Relaxed structures from a DFT study of the Σ17 (410)[001] symmetric tilt grain boundary in fluorite CoSi2

They can include metastable forms and reference structures, such as a clean host or a free molecule. Learned potentials proposed many of the starting structures, and made any amorphous part.

One form of the boundary (76 Co and 152 Si atoms), relaxed in r2SCAN:
228
Lattice="10.6311 0 0 2.6578 10.9583 0 0 0 24.835" pbc="T T T"
Co 5.332 6.958 0.018
Co 10.6 6.956 0.004
Si 1.317 0.196 0.31
Si 3.987 0.196 0.317
Si 6.638 0.191 0.312
Si 9.295 0.19 0.306
Co 2.661 4.391 0.733
Co 7.955 4.373 0.711
Si 11.962 8.58 0.95
Si 3.985 8.593 0.958
Si 6.651 8.586 0.971
Si 9.27 8.574 0.964
Co 5.32 1.809 1.28
Co 10.612 1.799 1.28
Si 4.05 6.012 1.583
Si 6.615 5.957 1.643
Si 9.303 5.966 1.615
Si 11.901 6.021 1.557
Co 5.308 10.207 1.944
Co 10.626 10.183 1.923
Si 1.246 3.37 2.26
Si 4.056 3.369 2.28
Si 6.612 3.437 2.336
Si 9.316 3.436 2.312
Co 2.67 7.561 2.583
Co 7.952 7.56 2.624
Si 6.638 0.834 2.86
Si 9.294 0.837 2.863
Si 1.331 0.862 2.876
Si 3.971 0.857 2.872
Co 2.64 5.033 3.234
Co 5.244 5.028 3.431
Co 10.682 5.055 3.361
Si 4.011 9.23 3.542
Si 6.603 9.222 3.549
Si 9.312 9.244 3.526
Si 11.947 9.252 3.515
Co 7.973 2.481 3.919
Co 2.643 2.59 3.96
Si 6.551 6.711 4.138
Si 9.392 6.749 4.083
Si 11.877 6.81 4.107
Si 4.047 6.769 4.162
Co 2.673 10.772 4.503
Co 7.946 10.765 4.493
Si 9.318 4.081 5.028
Si 6.639 4.061 5.115
Si 1.329 4.214 5.225
Si 6.604 1.448 5.319
Si 1.277 1.501 5.329
Si 4.015 1.483 5.316
Si 9.338 1.461 5.333
Si 3.925 4.162 5.285
Co 5.313 8.404 5.396
Co 10.632 8.487 5.373
Si 3.894 9.967 6.341
Si 6.725 9.97 6.331
Si 9.199 9.986 6.331
Si 12.064 9.984 6.349
Si 9.198 7.02 6.437
Si 12.094 7.04 6.447
Si 3.784 7.027 6.51
Si 6.877 7.02 6.487
Co 5.328 2.823 6.611
Co 10.6 2.891 6.617
Co 8.068 5.04 6.838
Co 2.608 5.131 7.091
Co 10.663 5.33 7.332
Si 1.297 1.191 7.693
Si 4.03 1.179 7.693
Si 6.597 1.169 7.701
Si 9.339 1.178 7.704
Co 5.342 7.889 7.867
Co 10.636 7.866 7.914
Si 3.999 3.723 8.25
Si 6.664 3.746 8.214
Si 1.376 3.651 8.329
Si 9.244 3.673 8.307
Co 2.676 10.404 8.36
Co 7.959 10.371 8.35
Si 3.994 6.265 8.875
Si 6.653 6.268 8.863
Si 9.297 6.313 8.94
Si 12.002 6.303 8.947
Co 2.679 2.036 9.212
Co 7.957 2.043 9.206
Si 3.991 8.841 9.503
Si 6.65 8.836 9.52
Si 9.297 8.858 9.507
Si 11.988 8.859 9.503
Co 5.339 4.698 9.816
Co 10.621 4.682 9.834
Si 1.312 0.416 10.155
Si 4.021 0.411 10.153
Si 6.619 0.41 10.153
Si 9.327 0.42 10.155
Co 2.678 7.225 10.497
Co 7.971 7.212 10.479
Si 1.342 3.044 10.826
Si 6.639 3.049 10.81
Si 9.291 3.041 10.829
Si 4.014 3.051 10.802
Co 5.323 9.804 11.114
Co 10.636 9.798 11.117
Si 4.018 5.627 11.472
Si 6.637 5.625 11.481
Si 9.307 5.621 11.487
Si 11.964 5.625 11.476
Co 5.325 1.41 11.75
Co 10.633 1.419 11.746
Si 4.013 8.19 12.103
Si 6.642 8.188 12.096
Si 9.31 8.184 12.089
Si 11.959 8.187 12.096
Co 2.688 4.003 12.421
Co 7.957 4 12.436
Si 3.994 10.769 12.724
Si 6.65 10.767 12.73
Si 9.302 10.762 12.735
Si 11.972 10.762 12.728
Co 5.333 6.586 13.128
Co 10.628 6.568 13.151
Si 1.327 2.378 13.367
Si 4.019 2.385 13.382
Si 6.638 2.373 13.389
Si 9.304 2.365 13.376
Co 7.969 9.149 13.697
Co 2.677 9.159 13.697
Si 1.388 4.937 13.974
Si 9.239 4.946 14
Si 3.986 4.992 14.033
Si 6.674 5.001 14.06
Co 2.663 0.775 14.341
Co 7.981 0.752 14.362
Si 3.973 7.522 14.73
Si 9.233 7.589 14.698
Si 12.043 7.588 14.677
Si 6.677 7.521 14.753
Co 5.337 3.398 15.042
Co 10.619 3.397 15.001
Si 3.994 10.121 15.28
Si 6.651 10.124 15.277
Si 9.317 10.101 15.29
Si 11.958 10.097 15.293
Co 10.649 5.925 15.652
Co 2.607 5.904 15.779
Co 8.045 5.93 15.849
Si 1.342 1.707 15.932
Si 3.977 1.715 15.943
Si 6.686 1.736 15.966
Si 9.278 1.728 15.959
Co 5.315 8.477 16.336
Co 10.645 8.368 16.377
Si 1.412 4.149 16.524
Si 3.897 4.209 16.501
Si 6.738 4.247 16.555
Si 9.242 4.189 16.579
Co 5.343 0.193 16.911
Co 10.616 0.186 16.92
Si 3.971 6.877 17.445
Si 6.65 6.898 17.532
Si 11.96 6.745 17.643
Si 9.364 6.796 17.702
Si 6.685 9.51 17.737
Si 9.274 9.475 17.733
Si 12.011 9.458 17.746
Co 2.657 2.471 17.791
Co 7.976 2.555 17.813
Si 3.951 9.497 17.75
Si 4.09 0.972 18.749
Si 6.564 0.988 18.749
Si 1.225 0.974 18.766
Si 9.395 0.992 18.758
Si 1.195 3.918 18.865
Si 4.091 3.938 18.854
Si 6.412 3.938 18.904
Si 9.505 3.931 18.928
Co 2.689 8.067 19.035
Co 7.961 8.135 19.029
Co 5.221 5.918 19.256
Co 10.681 5.827 19.509
Co 2.626 5.628 19.75
Si 3.95 9.78 20.121
Si 6.691 9.789 20.119
Si 9.258 9.779 20.11
Si 11.992 9.767 20.111
Co 2.653 3.093 20.331
Co 7.947 3.069 20.284
Si 6.625 7.212 20.631
Si 9.29 7.235 20.667
Si 4.045 7.285 20.724
Si 11.913 7.307 20.746
Co 5.33 0.587 20.768
Co 10.613 0.554 20.777
Si 6.636 4.69 21.281
Si 9.295 4.694 21.293
Si 3.992 4.646 21.358
Si 1.287 4.656 21.364
Co 5.332 8.915 21.624
Co 10.61 8.923 21.629
Si 1.301 2.099 21.921
Si 3.992 2.1 21.924
Si 6.638 2.122 21.938
Si 9.298 2.117 21.921
Co 7.95 6.261 22.234
Co 2.668 6.277 22.252
Si 3.961 10.538 22.573
Si 6.67 10.548 22.57
Si 9.268 10.548 22.57
Si 11.977 10.542 22.572
Co 5.318 3.747 22.896
Co 10.611 3.733 22.915
Si 3.997 7.917 23.247
Si 6.65 7.909 23.227
Si 9.275 7.907 23.219
Si 11.947 7.914 23.244
Co 2.653 1.16 23.534
Co 7.966 1.154 23.531
Si 1.325 5.333 23.893
Si 3.982 5.338 23.905
Si 6.651 5.333 23.899
Si 9.271 5.331 23.89
Co 2.656 9.539 24.164
Co 7.964 9.548 24.167
Si 1.329 2.772 24.513
Si 3.979 2.774 24.507
Si 6.647 2.77 24.514
Si 9.276 2.768 24.521

The cleaved cell (76 Co and 152 Si atoms, net moment 1.5 μB), relaxed in r2SCAN:
228
Lattice="10.6311 0 0 -2.6578 10.9583 0 0 0 37.921" pbc="T T F"
Si 0.062 4.469 6.687
Si 2.6 4.459 6.678
Si 5.346 7.182 7.258
Si 7.959 7.187 7.275
Si 0.154 7.057 7.436
Si 2.555 7.057 7.406
Co 1.328 2.902 7.648
Co 3.914 2.816 7.657
Co 9.388 2.828 7.671
Si 5.463 9.476 7.894
Si 7.834 9.472 7.915
Co 4.066 5.453 8.034
Si 0.174 9.352 8.005
Si 2.523 9.365 7.969
Co 9.255 5.485 8.067
Co 6.654 5.534 8.255
Si 0.048 1.212 8.487
Si 2.624 1.22 8.496
Si 5.302 1.285 8.498
Si 7.994 1.285 8.503
Si 5.307 3.815 9.119
Si 8.001 3.829 9.134
Co 6.635 7.913 9.144
Co 3.983 10.624 9.189
Si 2.619 3.837 9.266
Si 0.044 3.865 9.274
Co -1.306 10.517 9.263
Co 1.379 7.776 9.355
Si 2.857 6.226 9.778
Si -0.168 6.28 9.835
Si 5.257 6.393 9.929
Si 8.035 6.397 9.937
Co 9.331 2.217 10.148
Co 3.971 2.22 10.153
Si -0.074 9.021 10.543
Si 5.25 9.023 10.485
Si 8.03 8.986 10.509
Si 2.758 9.112 10.501
Co 6.642 4.725 10.73
Co 1.342 4.9 10.833
Si 7.97 0.593 11.039
Si 0.025 0.568 11.053
Si 2.648 0.575 11.056
Si 5.321 0.606 11.051
Co -1.289 7.353 11.512
Co 3.891 7.377 11.466
Si 7.989 3.147 11.774
Si 0.012 3.182 11.793
Si 2.657 3.19 11.794
Si 5.301 3.16 11.78
Co 6.636 9.947 12.046
Co 1.336 9.953 12.064
Si 5.298 5.72 12.401
Si 7.976 5.699 12.415
Si 0.005 5.741 12.526
Si 2.651 5.746 12.531
Co 1.339 1.528 12.671
Co 6.644 1.51 12.674
Si 0.019 8.339 13.145
Si 5.283 8.344 13.065
Si 7.981 8.349 13.081
Si 2.64 8.346 13.156
Co 3.989 4.123 13.403
Co 9.303 4.108 13.403
Si -0.006 10.895 13.71
Si 2.652 10.893 13.709
Si 5.32 10.886 13.681
Si 7.987 10.89 13.676
Co 6.633 6.713 13.957
Co 1.33 6.722 14.152
Si 0.003 2.471 14.332
Si 2.646 2.496 14.338
Si 5.314 2.482 14.311
Si 7.985 2.466 14.302
Co -1.339 9.298 14.719
Co 4.002 9.317 14.729
Si -0.051 5.121 15.038
Si 2.702 5.115 15.047
Si 5.324 5.107 14.969
Si 7.96 5.111 14.964
Co 9.313 0.829 15.323
Co 3.978 0.889 15.338
Si 5.33 7.673 15.574
Si 7.953 7.668 15.586
Si -0.034 7.678 15.739
Si 2.689 7.676 15.73
Co 1.315 3.489 15.936
Co 6.647 3.456 15.893
Si 5.342 10.211 16.327
Si 7.954 10.205 16.309
Si -0.04 10.299 16.296
Si 2.698 10.303 16.299
Co -1.467 6.095 16.74
Co 4.123 6.113 16.736
Si 7.963 1.824 16.817
Si 5.351 1.814 16.9
Si 0.006 1.856 16.915
Si 2.617 1.851 16.946
Co 1.347 8.725 17.314
Si 5.284 4.318 17.436
Si 7.99 4.31 17.449
Co 6.627 8.408 17.353
Si -0.035 4.411 17.507
Si 2.667 4.434 17.506
Co 1.263 0.308 18.068
Co 6.756 0.412 18.178
Si -0.048 7.079 18.313
Si 2.701 7.061 18.335
Co 4.032 2.693 18.545
Co 9.202 2.61 18.571
Si 5.208 9.508 18.707
Si 8.084 9.488 18.697
Si 5.169 6.549 18.79
Si 8.124 6.546 18.791
Si -0.041 9.613 18.794
Si 2.726 9.637 18.783
Co 1.302 5.429 19.051
Si 2.648 1.307 19.835
Si 5.264 4.105 19.833
Si 7.998 4.082 19.829
Si -0.018 1.269 19.898
Si -0.035 3.828 19.919
Si 2.657 3.856 19.923
Co 6.648 8.033 19.865
Si 5.324 1.413 20.03
Si 7.94 1.378 20.11
Co -1.317 8.132 20.089
Co 3.972 8.125 20.081
Co -1.194 5.641 20.672
Co 3.817 5.665 20.675
Si 2.517 9.667 21.137
Si 5.411 9.701 21.128
Si 7.868 9.669 21.146
Co 6.627 3.032 21.242
Si 0.159 9.596 21.166
Co 1.326 2.654 21.28
Si 5.349 7.099 21.699
Si 7.92 7.085 21.699
Si 2.559 7.18 21.744
Co 9.317 0.439 21.8
Co 3.946 0.478 21.779
Si 0.066 7.137 21.756
Si 0.027 4.503 22.335
Si 2.621 4.505 22.337
Si 5.252 4.606 22.306
Si 8.011 4.6 22.308
Co -1.348 8.766 22.596
Co 3.992 8.803 22.582
Si 5.306 2.032 22.864
Si 7.968 2.03 22.857
Si -0.056 1.986 22.976
Si 2.691 1.991 22.984
Co 1.331 6.138 23.299
Co 6.629 6.153 23.283
Si -0.012 10.429 23.571
Si 2.635 10.449 23.551
Si 5.334 10.419 23.579
Si 7.957 10.403 23.593
Co 3.988 3.622 23.91
Co 9.288 3.624 23.906
Si 5.298 7.797 24.249
Si -0.032 7.776 24.274
Si 2.689 7.778 24.265
Si 7.972 7.789 24.258
Co 6.645 1.058 24.469
Co 1.306 1.046 24.555
Si -0.023 5.227 24.913
Si 2.679 5.231 24.92
Si 5.33 5.191 24.941
Si 7.942 5.192 24.934
Co 1.329 9.431 25.123
Co 6.637 9.413 25.18
Si 5.304 2.64 25.483
Si 7.972 2.644 25.479
Si -0.006 2.675 25.526
Si 2.636 2.674 25.513
Co -1.374 6.817 25.904
Co 4.028 6.83 25.917
Si 2.662 0.065 26.123
Si 5.297 0.093 26.099
Si 7.986 0.099 26.102
Si 10.6 0.083 26.148
Co 1.324 4.283 26.501
Co 6.643 4.181 26.621
Si 2.692 8.521 26.746
Si -0.039 8.504 26.758
Si 5.335 8.483 26.836
Si 7.958 8.481 26.833
Co 3.938 1.689 27.117
Co 9.302 1.709 27.144
Si 0.001 5.89 27.519
Si 2.663 5.868 27.521
Si 7.999 5.875 27.546
Si 5.286 5.853 27.553
Co 4.005 10.152 27.744
Co -1.347 10.136 27.751
Si 5.089 3.392 28.075
Si 8.217 3.461 28.091
Si 2.614 3.33 28.153
Si 0.039 3.35 28.164
Co 1.345 7.572 28.284
Co 6.641 7.466 28.48
Si 5.144 0.599 28.694
Si 8.169 0.558 28.736
Si 0.034 0.777 28.772
Si 2.622 0.77 28.758
Co 6.689 2.181 29.061
Co 3.929 4.923 29.289
Co 9.367 4.981 29.297
Si 0.047 9.168 29.328
Si 2.648 9.133 29.366
Si 5.304 9.134 29.424
Si 7.968 9.177 29.385
Co 1.331 2.39 29.816
Si 2.572 6.648 29.998
Si 5.203 6.622 30.014
Si 0.077 6.699 30.021
Si 8.119 6.688 30.023
Co 1.325 10.744 30.416
Co 6.677 10.732 30.45
Si 5.486 3.737 30.525
Si 7.836 3.757 30.537
Co 3.943 8.191 30.919
Co -1.276 8.322 30.909
Si 5.479 1.426 31.04
Si 7.851 1.443 31.06
Si 0.102 1.203 31.243
Si 2.54 1.152 31.229

The cleaved cell (76 Co and 152 Si atoms, net moment 2.5 μB), relaxed in r2SCAN:
228
Lattice="10.6311 0 0 -2.6578 10.9583 0 0 0 37.921" pbc="T T F"
Si 0.051 4.528 6.448
Si 2.61 4.531 6.445
Si -0.091 6.909 6.966
Si 2.748 6.915 6.962
Si 5.163 7.143 7.126
Si 8.128 7.141 7.129
Co 1.332 2.911 7.336
Co 3.885 2.814 7.395
Co 9.404 2.808 7.394
Co 4.102 5.327 7.984
Co 9.186 5.322 7.985
Co 6.645 5.535 7.967
Si 0.081 1.209 8.241
Si 2.588 1.198 8.226
Si 5.271 1.199 8.213
Si 8.01 1.206 8.22
Co 1.325 7.945 8.385
Co 6.646 8.051 8.531
Si 5.404 3.688 8.822
Si 7.879 3.687 8.82
Si 0.053 3.84 8.999
Si 2.61 3.839 9.001
Co 3.981 10.611 9.039
Co -1.322 10.525 9.13
Si -0.007 6.416 9.483
Si 2.664 6.423 9.481
Si 5.293 6.506 9.598
Si 7.995 6.498 9.601
Co 3.977 2.191 9.863
Co 9.313 2.203 9.864
Si 2.651 8.981 10.045
Si 0.039 8.939 10.084
Si 5.282 9.018 10.121
Si 7.974 8.983 10.156
Co 6.64 4.796 10.422
Co 1.331 4.861 10.522
Si 5.327 0.544 10.736
Si 7.959 0.561 10.735
Si 2.649 0.539 10.751
Si 0.015 0.553 10.752
Co 3.944 7.383 11.145
Co -1.289 7.359 11.159
Si 5.312 3.175 11.447
Si 0.012 3.173 11.482
Si 2.65 3.178 11.476
Si 7.973 3.173 11.451
Co 1.341 9.91 11.724
Co 6.633 9.943 11.759
Si 5.304 5.744 12.078
Si 7.978 5.732 12.086
Si 0.011 5.765 12.165
Si 2.653 5.771 12.156
Co 1.336 1.521 12.365
Co 6.64 1.528 12.355
Si 5.294 8.344 12.733
Si 7.986 8.341 12.735
Si 0.022 8.329 12.771
Si 2.647 8.333 12.779
Co 3.988 4.137 13.068
Co 9.3 4.13 13.072
Si 0.008 10.879 13.356
Si 2.648 10.887 13.352
Si 5.309 10.897 13.359
Si 7.987 10.887 13.359
Co 6.642 6.717 13.649
Co 1.333 6.718 13.802
Si -0.001 2.487 14.011
Si 2.651 2.499 14.007
Si 5.311 2.492 13.98
Si 7.986 2.479 13.982
Co -1.33 9.293 14.379
Co 3.991 9.317 14.385
Si 5.324 5.117 14.64
Si 7.964 5.119 14.644
Si -0.044 5.121 14.706
Si 2.703 5.123 14.708
Co 9.312 0.847 15.001
Co 3.982 0.889 14.991
Si 5.329 7.682 15.259
Si 7.957 7.677 15.275
Si -0.033 7.667 15.387
Si 2.699 7.667 15.38
Co 1.325 3.494 15.607
Co 6.646 3.461 15.569
Si 5.332 10.223 15.986
Si 7.961 10.215 15.97
Si -0.031 10.294 15.953
Si 2.694 10.302 15.963
Co -1.453 6.089 16.411
Co 4.118 6.103 16.409
Si 7.955 1.823 16.513
Si 5.34 1.82 16.556
Si 0.019 1.855 16.593
Si 2.63 1.855 16.606
Co 6.624 8.498 17.007
Co 1.346 8.701 16.953
Si 5.286 4.32 17.11
Si 7.997 4.314 17.119
Si -0.021 4.418 17.18
Si 2.669 4.435 17.179
Co 1.296 0.306 17.728
Co 6.7 0.4 17.831
Si -0.044 7.075 17.973
Si 2.707 7.063 17.992
Co 9.226 2.638 18.23
Co 4.034 2.688 18.217
Si 5.186 9.523 18.375
Si 8.104 9.496 18.36
Si 2.698 9.619 18.446
Si 5.167 6.549 18.457
Si 8.133 6.543 18.461
Si -0.015 9.603 18.452
Co 1.314 5.44 18.733
Si -0.001 1.275 19.534
Si 2.655 1.301 19.512
Si 5.27 4.1 19.502
Si 8.01 4.087 19.501
Co 6.651 8.032 19.514
Si -0.023 3.837 19.593
Si 2.66 3.852 19.594
Si 5.332 1.415 19.7
Si 7.946 1.388 19.744
Co 3.975 8.123 19.75
Co -1.31 8.137 19.758
Co -1.18 5.643 20.352
Co 3.821 5.656 20.351
Si 0.16 9.612 20.826
Si 2.523 9.673 20.802
Si 5.423 9.717 20.783
Si 7.873 9.67 20.808
Co 1.323 2.647 20.949
Co 6.639 3.034 20.908
Co 9.342 0.457 21.445
Si 0.075 7.145 21.418
Si 5.356 7.105 21.352
Si 7.929 7.088 21.352
Si 2.573 7.18 21.409
Co 3.958 0.481 21.456
Si 0.032 4.492 22.015
Si 2.625 4.499 22.008
Si 5.255 4.607 21.973
Si 8.028 4.595 21.983
Co 4.01 8.819 22.245
Co -1.346 8.774 22.265
Si 5.324 2.039 22.534
Si 7.98 2.032 22.523
Si -0.045 1.987 22.665
Si 2.691 1.992 22.658
Co 6.64 6.164 22.924
Co 1.335 6.139 22.965
Si -0.01 10.436 23.235
Si 2.656 10.463 23.213
Si 5.356 10.433 23.25
Si 7.964 10.413 23.265
Co 3.994 3.615 23.585
Co 9.296 3.609 23.604
Si -0.019 7.78 23.918
Si 2.691 7.786 23.902
Si 5.32 7.809 23.908
Si 7.97 7.793 23.922
Co 6.671 1.07 24.14
Co 1.31 1.046 24.226
Si -0.018 5.217 24.589
Si 2.671 5.215 24.592
Si 5.344 5.206 24.592
Si 7.953 5.208 24.59
Co 1.34 9.448 24.771
Co 6.652 9.442 24.876
Si 5.356 2.673 25.148
Si -0.02 2.643 25.243
Si 7.982 2.646 25.202
Si 2.636 2.674 25.193
Co -1.354 6.819 25.545
Co 4.016 6.818 25.527
Si 5.307 0.129 25.738
Si 2.701 0.117 25.773
Si 7.938 0.089 25.81
Si 0.036 0.073 25.859
Co 1.312 4.269 26.193
Co 6.662 4.244 26.262
Si 0.004 8.455 26.377
Si 2.664 8.451 26.371
Si 5.28 8.483 26.462
Si 8.022 8.493 26.477
Co 4.009 1.758 26.78
Co 9.285 1.633 26.875
Si -0.005 5.887 27.175
Si 2.655 5.899 27.15
Si 5.286 5.868 27.18
Si 8.015 5.855 27.202
Co 3.861 10.111 27.433
Co -1.16 10.116 27.479
Si 0.017 3.309 27.845
Si 5.303 3.337 27.838
Si 2.627 3.373 27.844
Si 7.986 3.283 27.851
Co 6.645 7.505 28.043
Co 1.332 7.568 27.979
Si 0.142 0.819 28.413
Si 7.822 0.794 28.422
Si 5.377 0.896 28.372
Si 2.586 0.969 28.356
Co 3.941 4.947 28.843
Co 9.348 4.905 28.867
Si 8.043 9.036 29.014
Si 5.241 9.051 29.005
Si -0.147 8.842 29.088
Si 2.783 8.91 29.058
Co 1.267 10.501 29.395
Co 1.331 2.375 29.56
Co 6.649 10.642 29.597
Co 6.601 2.346 29.713
Si 0.101 6.509 29.74
Si 2.574 6.552 29.724
Si 5.355 6.577 29.748
Si 7.906 6.541 29.753
Si 7.961 3.984 30.262
Si 5.34 4.064 30.251
Co -1.393 8.116 30.729
Co 4.019 8.164 30.718
Si 2.736 1.097 30.872
Si 5.095 1.066 30.886
Si -0.094 1.184 30.96
Si 8.133 1.157 30.994
Si 2.477 9.738 31.402
Si 0.091 9.763 31.401
Si 5.442 9.773 31.476
Si 7.862 9.793 31.46
